Relaxed structures from a DFT study of gaseous SiH2; name: silylene

They can include metastable forms and fragments. An ion may have rearranged or come apart. Learned potentials proposed many of the starting structures.

The cation of SiH2 (2 H and 1 Si atoms, charge +1, doublet), relaxed in ωB97X-D3(BJ):
3
pbc="F F F"
Si 0.138 0.458 0.142
H -1.155 -0.112 0.604
H 1.018 -0.346 -0.746

The anion of SiH2 (2 H and 1 Si atoms, charge -1, doublet), relaxed in ωB97X-D3(BJ):
3
pbc="F F F"
Si 0.254 0.61 0.265
H -1.051 -0.188 0.485
H 0.797 -0.422 -0.75
